Relaxed structures from a DFT study of the aqueous equilibrium [Fe(NH3)3(H2O)3]²⁺ ⇌ [Fe(NH3)3(OH)(H2O)2]⁺ + H⁺

They can include metastable forms and fragments. Learned potentials proposed many of the starting structures.

A dissolved species (1 Fe, 15 H, 3 N and 3 O atoms, charge +2, quintet), relaxed in B3LYP-D4 in a continuum of water:
22
pbc="F F F"
Fe -0.039 -0.024 0.015
N 2.129 -0.15 -0.299
H 2.395 -0.901 -0.941
H 2.646 -0.315 0.569
H 2.507 0.714 -0.697
N -0.062 -2.093 0.697
H 0.248 -2.745 -0.028
H 0.537 -2.256 1.51
H -1.005 -2.382 0.966
N -0.2 2.045 -0.643
H 0.686 2.407 -1.004
H -0.48 2.671 0.117
H -0.889 2.168 -1.389
O 0.159 0.706 2.107
O -2.247 0.022 0.364
O -0.435 -0.721 -2.058
H -1.368 -0.803 -2.311
H -0.259 0.169 2.799
H -2.8 0.146 -0.424
H -0.019 -0.222 -2.779
H 1.058 0.881 2.427
H -2.562 0.683 1

A dissolved species (1 Fe, 13 H, 3 N and 2 O atoms, charge +2, quintet), relaxed in B3LYP-D4 in a continuum of water:
19
pbc="F F F"
Fe 0 0.005 -0.005
N -1.805 0.869 -0.705
H -2.609 0.298 -0.426
H -1.975 1.807 -0.331
H -1.848 0.945 -1.725
N 0.1 -1.779 1.115
H 0.634 -1.669 1.982
H 0.529 -2.55 0.595
H -0.835 -2.097 1.39
N 1.695 1.154 -0.563
H 2.554 0.731 -0.199
H 1.818 1.227 -1.577
H 1.671 2.111 -0.199
O -0.182 1.192 1.851
O 0.165 -1.12 -1.902
H 0.999 -1.587 -2.071
H -0.954 1.02 2.414
H 0.578 1.205 2.454
H -0.534 -1.764 -2.098

A dissolved species (1 Fe, 11 H, 3 N and 1 O atoms, charge +2, quintet), relaxed in B3LYP-D4 in a continuum of water:
16
pbc="F F F"
Fe 0.01 0.01 -0.013
N -0.763 0.749 1.785
H -0.299 0.362 2.613
H -1.764 0.56 1.896
H -0.652 1.767 1.84
N 1.905 0.651 -0.592
H 2.624 0.327 0.064
H 2.178 0.304 -1.518
H 1.984 1.673 -0.629
N -0.323 -2.056 0.008
H 0.163 -2.534 0.774
H -1.315 -2.301 0.093
H 0.009 -2.488 -0.86
O -1.227 0.784 -1.493
H -1.356 1.745 -1.565
H -1.171 0.447 -2.403

A dissolved species (1 Fe, 15 H, 3 N and 3 O atoms, charge +2, quintet), relaxed in B3LYP-D4 in a continuum of water:
22
pbc="F F F"
Fe -0.036 0.005 -0.03
N 1.722 -0.473 1.192
H 1.958 -1.465 1.1
H 2.563 0.045 0.924
H 1.584 -0.305 2.192
N -1.302 -1.53 0.864
H -0.803 -2.396 1.084
H -2.092 -1.793 0.268
H -1.702 -1.196 1.744
N 0.477 -1.314 -1.685
H 0.97 -2.162 -1.392
H -0.338 -1.623 -2.222
H 1.094 -0.834 -2.346
O 1.096 1.661 -0.987
O -1.765 0.791 -1.175
O -0.648 1.46 1.532
H 1.868 2.006 -0.511
H 0.058 1.892 2.038
H -1.585 1.401 -1.908
H -2.483 1.204 -0.669
H 0.579 2.445 -1.232
H -1.216 2.182 1.219

A dissolved species (1 Fe, 13 H, 3 N and 2 O atoms, charge +2, quintet), relaxed in B3LYP-D4 in a continuum of water:
19
pbc="F F F"
Fe -0.001 0.009 0.019
N -0.35 -1.899 1.01
H 0.192 -2.657 0.586
H -0.107 -1.89 2.004
H -1.331 -2.187 0.956
N 0.087 1.939 -0.987
H -0.83 2.239 -1.331
H 0.703 1.92 -1.805
H 0.427 2.693 -0.385
N 2.1 -0.056 0.355
H 2.473 -1.01 0.374
H 2.634 0.456 -0.355
H 2.338 0.367 1.258
O -1.393 0.88 1.376
O -0.774 -0.834 -1.772
H -2.022 0.34 1.882
H -1.082 -0.32 -2.536
H -1.854 1.711 1.175
H -1.208 -1.7 -1.826

A dissolved species (1 Fe, 15 H, 3 N and 3 O atoms, charge +2, singlet), relaxed in B3LYP-D4 in a continuum of water:
22
pbc="F F F"
Fe 0.118 0.013 -0.068
N -0.667 0.918 1.559
H -1.689 0.869 1.601
H -0.331 0.516 2.439
H -0.43 1.914 1.598
N -1.055 -1.608 0.202
H -1.05 -2.235 -0.608
H -0.76 -2.176 1.002
H -2.038 -1.374 0.371
N -1.261 0.864 -1.274
H -2.207 0.862 -0.881
H -1.052 1.842 -1.498
H -1.325 0.377 -2.172
O 1.625 -0.787 1.104
O 0.974 -0.881 -1.728
O 1.414 1.589 -0.408
H 2.135 1.618 0.242
H 1.717 -0.36 -2.075
H 2.178 -1.439 0.644
H 1.342 -1.23 1.921
H 1.025 2.478 -0.391
H 1.338 -1.769 -1.581

A dissolved species (1 Fe, 15 H, 3 N and 3 O atoms, charge +2, singlet), relaxed in B3LYP-D4 in a continuum of water:
22
pbc="F F F"
Fe 0.081 -0.009 -0.066
N 0.43 1.571 1.141
H 0.99 1.329 1.963
H 0.946 2.309 0.653
H -0.423 2.01 1.501
N -1.382 0.989 -1.036
H -1.02 1.697 -1.681
H -2.025 1.483 -0.41
H -1.963 0.362 -1.6
N -1.247 -0.783 1.243
H -0.8 -1.16 2.084
H -1.937 -0.102 1.573
H -1.785 -1.556 0.84
O 1.476 0.736 -1.405
O -0.23 -1.634 -1.315
O 1.656 -1.021 0.816
H 2.344 0.311 -1.302
H -0.123 -2.5 -0.889
H 1.739 -1.945 0.531
H 1.649 -1.058 1.786
H 1.255 0.626 -2.344
H 0.369 -1.657 -2.079

A dissolved species (1 Fe, 15 H, 3 N and 3 O atoms, charge +2, singlet), relaxed in B3LYP-D4 in a continuum of water:
22
pbc="F F F"
Fe -0.029 -0.043 0.022
N 0.513 1.906 0.032
H 0.621 2.292 -0.91
H 1.404 2.075 0.508
H -0.173 2.502 0.505
N 1.124 -0.392 1.67
H 1.133 -1.372 1.967
H 0.792 0.142 2.477
H 2.107 -0.131 1.542
N -1.2 0.294 -1.616
H -0.638 0.538 -2.437
H -1.774 -0.506 -1.897
H -1.855 1.07 -1.482
O 1.532 -0.475 -1.24
O -1.603 0.35 1.282
O -0.605 -2.031 0.053
H 2.419 -0.333 -0.872
H 1.529 -1.399 -1.536
H -2.131 -0.446 1.455
H -2.241 1.009 0.962
H 0.095 -2.669 0.265
H -1.022 -2.38 -0.751

A dissolved species (1 Fe, 15 H, 3 N and 3 O atoms, charge +2, singlet), relaxed in B3LYP-D4 in a continuum of water:
22
pbc="F F F"
Fe 0.076 0.021 -0.001
N -1.63 1.146 -0.035
H -2.052 1.19 -0.967
H -2.356 0.772 0.584
H -1.493 2.12 0.253
N -0.899 -1.534 -0.848
H -1.898 -1.372 -1.003
H -0.838 -2.385 -0.281
H -0.509 -1.778 -1.763
N 1.788 -1.09 0.029
H 1.674 -1.963 0.55
H 2.589 -0.612 0.453
H 2.089 -1.355 -0.913
O -0.366 -0.692 1.874
O 0.622 0.715 -1.856
O 1.121 1.61 0.819
H -0.109 0.961 -2.446
H 0.599 2.294 1.268
H -0.094 -0.083 2.58
H 1.824 1.383 1.449
H 1.168 1.515 -1.787
H -1.307 -0.863 2.043

A dissolved species with 12 outer waters (1 Fe, 39 H, 3 N and 15 O atoms, charge +2, quintet), relaxed in B3LYP-D4 in a continuum of water:
58
pbc="F F F"
Fe 0.245 -0.661 0.287
N 2.448 -0.522 0.348
H 2.913 -1.198 -0.263
H 2.805 -0.679 1.296
H 2.778 0.401 0.058
N 0.366 -2.813 0.639
H 0.868 -3.276 -0.122
H 0.843 -3.071 1.507
H -0.56 -3.244 0.682
N -0.023 1.463 -0.122
H 0.844 1.926 -0.4
H -0.378 1.965 0.694
H -0.689 1.631 -0.879
O 0.101 -0.292 2.483
O -2.008 -0.752 0.188
O 0.329 -1.068 -1.892
H -0.586 -1.034 -2.244
H -0.464 -0.974 2.927
H -2.263 -0.655 -0.759
H 0.8 -0.336 -2.363
H 0.997 -0.417 2.885
H -2.444 0.007 0.661
O -1.312 -2.322 3.624
H -1.856 -2.159 4.409
H -1.933 -2.633 2.912
O -1.155 2.026 3.2
H -0.622 2.793 2.942
H -0.604 1.236 2.971
O 1.227 -3.392 3.674
H 1.375 -4.05 4.37
H 0.286 -3.111 3.764
O -1.157 1.887 -3.386
H -1.398 2.116 -4.296
H -0.219 1.561 -3.433
O -3.173 1.301 1.505
H -3.399 2.021 0.898
H -2.476 1.671 2.103
O -2.315 -0.442 -2.513
H -2.026 0.429 -2.884
H -2.961 -0.809 -3.135
O 1.424 1.046 -3.192
H 1.949 0.903 -4.014
H 1.812 1.833 -2.737
O 2.825 0.624 -5.538
H 2.595 -0.228 -5.941
H 3.786 0.58 -5.413
O 2.543 -1.012 3.467
H 2.828 -0.668 4.327
H 2.182 -1.915 3.65
O -2.791 -3.018 1.475
H -2.619 -2.198 0.946
H -3.754 -3.075 1.565
O 2.206 3.398 -2.013
H 1.297 3.784 -1.952
H 2.554 3.414 -1.109
O -0.419 4.26 -2.102
H -0.783 3.446 -2.523
H -0.84 4.299 -1.23

A dissolved species (1 Fe, 12 H, 3 N and 2 O atoms, charge +1, quintet), relaxed in B3LYP-D4 in a continuum of water:
18
pbc="F F F"
Fe 0.352 -0.041 -0.166
N -0.26 -0.916 1.713
H -0.624 -0.236 2.387
H 0.541 -1.366 2.168
H -0.975 -1.64 1.611
N 0.855 1.896 0.814
H 1.114 2.623 0.143
H 1.639 1.811 1.466
H 0.071 2.271 1.354
N -1.384 0.816 -1.125
H -2.106 0.13 -1.36
H -1.84 1.543 -0.566
H -1.113 1.263 -2.006
O 2.106 -0.212 -0.969
O -0.383 -2.047 -1.09
H 2.226 -1.011 -1.5
H 0.138 -2.819 -0.815
H -0.357 -2.066 -2.06

A dissolved species (1 Fe, 10 H, 3 N and 1 O atoms, charge +1, quintet), relaxed in B3LYP-D4 in a continuum of water:
15
pbc="F F F"
Fe -0.07 -0.585 -0.061
N -1.662 0.377 -1.093
H -1.65 1.397 -0.993
H -1.669 0.183 -2.099
H -2.568 0.063 -0.733
N 1.658 0.252 -0.982
H 1.729 0.044 -1.982
H 2.513 -0.111 -0.55
H 1.703 1.272 -0.893
N -0.063 0.459 1.829
H 0.727 0.197 2.426
H -0.909 0.303 2.382
H 0.007 1.472 1.69
O -0.262 -2.44 0.344
H 0.515 -2.883 0.715

A dissolved species (1 Fe, 12 H, 3 N and 2 O atoms, charge +1, quintet), relaxed in B3LYP-D4 in a continuum of water:
18
pbc="F F F"
Fe -0.148 0.342 -0.144
N 1.962 -0.036 0.127
H 2.18 -0.575 0.969
H 2.467 0.85 0.217
H 2.391 -0.532 -0.66
N -1.185 -1.54 -0.359
H -0.889 -2.08 -1.177
H -1.088 -2.158 0.452
H -2.19 -1.375 -0.472
N -0.496 0.354 2.06
H -0.137 -0.498 2.5
H -1.486 0.411 2.31
H -0.033 1.136 2.53
O 0.331 0.108 -2.408
O -0.921 2.08 -0.506
H -0.451 0.162 -2.979
H 0.925 0.801 -2.739
H -1.232 2.552 0.279

A dissolved species (1 Fe, 10 H, 3 N and 1 O atoms, charge +1, quintet), relaxed in B3LYP-D4 in a continuum of water:
15
pbc="F F F"
Fe -0.348 -0.365 0.293
N 1.677 -0.314 0.928
H 2.255 0.323 0.372
H 2.131 -1.232 0.882
H 1.756 -0.001 1.901
N -0.757 1.749 0.185
H -0.096 2.229 -0.433
H -1.69 1.942 -0.19
H -0.704 2.226 1.09
N -0.145 -0.932 -1.758
H -1.064 -1.014 -2.203
H 0.38 -0.247 -2.309
H 0.322 -1.834 -1.893
O -1.876 -1.18 1.092
H -1.841 -1.349 2.044

A dissolved species (1 Fe, 14 H, 3 N and 3 O atoms, charge +1, singlet), relaxed in B3LYP-D4 in a continuum of water:
21
pbc="F F F"
Fe 0.053 0.14 0.067
N -0.723 -1.634 0.723
H -0.881 -2.314 -0.027
H -0.119 -2.105 1.402
H -1.628 -1.516 1.187
N 1.42 -0.817 -1.076
H 1.033 -1.569 -1.654
H 2.162 -1.244 -0.515
H 1.885 -0.172 -1.72
N -1.263 0.2 -1.471
H -0.978 0.859 -2.201
H -2.193 0.501 -1.167
H -1.396 -0.701 -1.939
O 1.408 0.139 1.649
O -1.25 1.374 1.18
O 0.743 2.001 -0.295
H 0.996 0.104 2.527
H 1.866 0.995 1.623
H -1.061 1.385 2.132
H -0.665 2.076 0.781
H 0.59 2.297 -1.203

A dissolved species (1 Fe, 14 H, 3 N and 3 O atoms, charge +1, singlet), relaxed in B3LYP-D4 in a continuum of water:
21
pbc="F F F"
Fe -0.102 -0.068 -0.038
N -1.983 0.452 -0.649
H -2.22 0.052 -1.56
H -2.69 0.106 0.006
H -2.133 1.46 -0.733
N 1.797 -0.63 0.493
H 2.464 -0.557 -0.282
H 1.833 -1.606 0.802
H 2.201 -0.082 1.258
N -0.166 1.367 1.388
H -0.511 2.264 1.034
H -0.8 1.096 2.145
H 0.734 1.57 1.833
O 0.658 1.324 -1.398
O -0.208 -1.692 -1.392
O -0.923 -1.533 1.059
H -0.303 -1.874 1.718
H 0.637 -2.12 -1.6
H 0.688 0.982 -2.306
H -0.539 -2.132 -0.56
H 1.564 1.621 -1.217

A dissolved species (1 Fe, 14 H, 3 N and 3 O atoms, charge +1, singlet), relaxed in B3LYP-D4 in a continuum of water:
21
pbc="F F F"
Fe 0.097 0.073 -0.064
N -1.109 -0.844 1.315
H -1.621 -1.653 0.951
H -1.82 -0.217 1.702
H -0.577 -1.19 2.118
N -0.276 -1.419 -1.414
H -0.161 -2.361 -1.028
H 0.333 -1.376 -2.236
H -1.235 -1.376 -1.771
N 0.48 1.568 1.277
H -0.356 2.027 1.649
H 1.012 1.248 2.09
H 1.041 2.303 0.839
O -1.521 1.108 -0.826
O 1.436 0.951 -1.292
O 1.892 -0.82 0.517
H -2.026 1.618 -0.172
H -1.218 1.766 -1.472
H 1.384 0.614 -2.198
H 2.247 -0.275 -0.236
H 2 -1.746 0.249

A dissolved species with 12 outer waters (1 Fe, 36 H, 3 N and 14 O atoms, charge +1, quintet), relaxed in B3LYP-D4 in a continuum of water:
54
pbc="F F F"
Fe -0.45 0.569 0.561
N 0.108 -0.365 2.405
H 1.009 0.027 2.71
H 0.201 -1.387 2.388
H -0.559 -0.152 3.151
N -0.149 2.601 1.381
H -0.457 3.319 0.72
H 0.831 2.792 1.603
H -0.676 2.754 2.244
N -2.587 0.762 0.417
H -3.071 0.03 0.943
H -2.961 1.666 0.731
H -2.879 0.646 -0.557
O 0.823 0.972 -0.927
O -0.828 -1.468 -0.373
H 1.056 0.164 -1.41
H 0.056 -1.901 -0.499
H -1.154 -1.275 -1.282
O -0.891 2.031 -2.587
H -0.448 2.375 -3.377
H -0.153 1.688 -1.982
O 3.063 1.463 0.305
H 2.201 1.361 -0.217
H 3.589 2.141 -0.144
O 1.289 -4.82 0.465
H 0.713 -5.433 -0.017
H 1.409 -4.049 -0.141
O -0.034 -3.553 2.598
H 0.414 -4.021 1.858
H -0.923 -3.33 2.246
O 3.685 -1.202 0.313
H 4.541 -1.37 -0.109
H 3.569 -0.22 0.283
O 1.064 -1.674 -3.487
H 1.602 -0.948 -3.836
H 0.164 -1.29 -3.367
O -1.464 -0.646 -2.923
H -1.396 0.341 -2.898
H -2.246 -0.855 -3.456
O 1.616 -2.495 -0.918
H 2.372 -1.993 -0.521
H 1.557 -2.227 -1.866
O 2.651 1.239 3.016
H 3.402 0.734 3.359
H 2.849 1.366 2.058
O -3.4 3.652 1.027
H -4.289 3.871 0.713
H -2.802 3.871 0.273
O -2.448 -2.668 1.453
H -2.986 -3.358 1.039
H -1.933 -2.261 0.714
O -1.572 4.155 -0.967
H -1.698 4.945 -1.511
H -1.38 3.422 -1.603

A dissolved species with 12 outer waters (1 Fe, 38 H, 3 N and 15 O atoms, charge +1, quintet), relaxed in B3LYP-D4 in a continuum of water:
57
pbc="F F F"
Fe 0.141 -0.008 0.336
N -0.486 -0.365 2.449
H -0.02 -1.164 2.881
H -0.285 0.451 3.032
H -1.494 -0.528 2.525
N 1.413 1.642 1.048
H 1.677 2.308 0.32
H 2.285 1.306 1.465
H 0.909 2.163 1.774
N -1.473 1.463 -0.051
H -2.375 0.996 -0.155
H -1.584 2.131 0.713
H -1.327 2.006 -0.904
O -0.855 -1.689 -0.305
O 0.931 0.42 -1.779
O 1.986 -1.417 0.57
H -0.647 -2.413 0.31
H 1.525 -0.331 -2.002
H 0.192 0.355 -2.439
H 2.232 -1.696 -0.34
H 2.787 -0.966 0.938
O -3.587 0.312 -2.596
H -3.564 -0.235 -1.771
H -3.727 1.221 -2.289
O -3.617 -0.274 2.195
H -3.597 -0.621 1.265
H -4.451 -0.588 2.572
O -3.374 -1.228 -0.346
H -2.372 -1.468 -0.327
H -3.849 -2.064 -0.46
O 0.552 -3.487 1.692
H 1.17 -2.801 1.347
H 0.904 -4.327 1.363
O 2.273 -1.983 -2.128
H 2.968 -2.257 -2.743
H 1.426 -2.386 -2.446
O 4.831 1.399 -0.748
H 4.037 1.818 -1.168
H 5.205 0.826 -1.433
O -0.416 2.731 3.253
H -1.381 2.625 3.072
H -0.355 3.478 3.865
O 2.593 2.56 -1.815
H 1.943 1.817 -1.906
H 2.707 2.919 -2.707
O -0.301 -2.591 -2.657
H -0.55 -2.284 -1.712
H -0.718 -3.455 -2.787
O -3.1 2.348 2.761
H -3.307 1.416 2.501
H -3.451 2.895 2.042
O 4.11 0.008 1.484
H 4.884 -0.466 1.824
H 4.426 0.493 0.678
O -1.027 -0.078 -3.591
H -1.935 0.102 -3.25
H -0.882 -1.036 -3.422
